Relaxed structures from a DFT study of a neutral O atom on N's site in clean GaN(11-20)

They can include metastable forms and reference structures, such as a clean host or a free molecule. Learned potentials proposed many of the starting structures, and made any amorphous part.

A slab (Ga64H16N63O, net moment 1 μB), relaxed in r2SCAN+rVV10 with the first 32 atoms held:
144
Lattice="11.0051 0 0 0 10.3482 0 0 0 25" pbc="T T F"
H 1.093 2.071 6
H 6.595 2.071 6
H 4.41 4.658 6
H 9.912 4.658 6
H 1.093 7.245 6
H 6.595 7.245 6
H 4.41 9.832 6
H 9.912 9.832 6
H 4.145 2.281 6.458
H 9.648 2.281 6.458
H 1.357 4.868 6.458
H 6.86 4.868 6.458
H 4.145 7.455 6.458
H 9.648 7.455 6.458
H 1.357 10.042 6.458
H 6.86 10.042 6.458
Ga 3.668 0 7.284
Ga 9.171 0 7.284
N 3.668 1.949 7.284
N 9.171 1.949 7.284
Ga 1.834 2.587 7.284
Ga 7.337 2.587 7.284
N 1.834 4.536 7.284
N 7.337 4.536 7.284
Ga 3.668 5.174 7.284
Ga 9.171 5.174 7.284
N 3.668 7.123 7.284
N 9.171 7.123 7.284
Ga 1.834 7.761 7.284
Ga 7.337 7.761 7.284
N 1.834 9.71 7.284
N 7.337 9.71 7.284
Ga 0.892 0.028 8.866
Ga 6.399 0.028 8.868
N 0.938 1.975 8.89
N 6.439 1.974 8.89
Ga 4.613 2.61 8.863
Ga 10.109 2.612 8.869
N 4.571 4.558 8.901
N 10.066 4.558 8.892
Ga 0.887 5.204 8.865
Ga 6.402 5.21 8.863
N 0.938 7.146 8.891
N 6.437 7.151 8.89
Ga 4.611 7.796 8.864
Ga 10.109 7.791 8.869
N 4.564 9.738 8.892
N 10.067 9.735 8.89
Ga 3.623 5.223 10.421
N 9.176 7.147 10.449
N 1.825 9.739 10.449
Ga 3.656 0.022 10.476
Ga 9.165 0.024 10.48
N 3.677 1.99 10.452
N 9.179 1.975 10.451
Ga 1.83 2.606 10.481
Ga 7.349 2.607 10.474
N 1.828 4.559 10.458
N 7.315 4.56 10.45
Ga 9.167 5.2 10.479
N 3.679 7.144 10.455
Ga 1.833 7.792 10.48
Ga 7.345 7.791 10.474
N 7.326 9.738 10.451
O 4.58 4.555 12.04
N 6.413 7.139 12.05
Ga 0.909 0.02 12.058
Ga 6.422 0.018 12.06
N 0.918 1.97 12.055
N 6.423 1.985 12.056
Ga 4.589 2.525 12.06
Ga 10.086 2.606 12.062
N 10.079 4.557 12.055
Ga 0.902 5.202 12.059
Ga 6.492 5.218 12.064
N 0.917 7.147 12.052
Ga 4.588 7.793 12.058
Ga 10.084 7.783 12.059
N 4.58 9.74 12.053
N 10.082 9.731 12.055
N 3.669 1.981 13.636
N 9.17 1.964 13.638
N 1.841 4.55 13.62
N 7.319 4.55 13.64
N 3.67 7.134 13.623
N 9.166 7.136 13.633
N 1.833 9.729 13.633
N 7.334 9.725 13.632
Ga 3.665 0.014 13.668
Ga 9.17 0.013 13.664
Ga 1.825 2.598 13.663
Ga 7.338 2.602 13.679
Ga 3.632 5.215 13.737
Ga 9.169 5.186 13.671
Ga 1.825 7.781 13.658
Ga 7.335 7.776 13.671
Ga 0.906 0.014 15.231
Ga 6.418 0.01 15.237
N 0.927 1.965 15.237
N 6.431 1.958 15.239
Ga 4.601 2.596 15.247
Ga 10.09 2.598 15.239
N 4.589 4.544 15.22
N 10.084 4.547 15.232
Ga 0.909 5.186 15.236
N 0.922 7.136 15.227
N 6.425 7.138 15.23
Ga 4.598 7.778 15.236
Ga 10.085 7.77 15.233
N 4.574 9.727 15.231
N 10.076 9.722 15.236
Ga 6.425 5.19 15.286
N 3.674 1.949 16.833
N 9.172 1.942 16.838
N 1.856 4.539 16.817
N 7.338 4.535 16.839
N 3.661 7.121 16.812
N 9.169 7.116 16.829
N 1.832 9.709 16.823
N 7.337 9.696 16.825
Ga 3.65 0.006 16.891
Ga 1.863 2.596 16.888
Ga 7.352 2.606 16.905
Ga 3.693 5.18 16.916
Ga 9.14 5.167 16.898
Ga 7.337 7.739 16.906
Ga 1.852 7.764 16.877
Ga 9.146 10.346 16.89
Ga 0.739 0.117 18.218
Ga 6.224 0.094 18.216
Ga 4.775 2.732 18.245
Ga 10.271 2.707 18.224
Ga 0.761 5.295 18.211
Ga 4.772 7.858 18.214
Ga 10.261 7.873 18.22
N 0.934 1.926 18.418
N 6.422 1.899 18.411
N 4.6 4.533 18.425
N 10.103 4.517 18.414
N 0.932 7.109 18.414
N 6.425 7.103 18.423
N 4.551 9.674 18.42
N 10.078 9.686 18.421
Ga 6.4 5.216 18.543
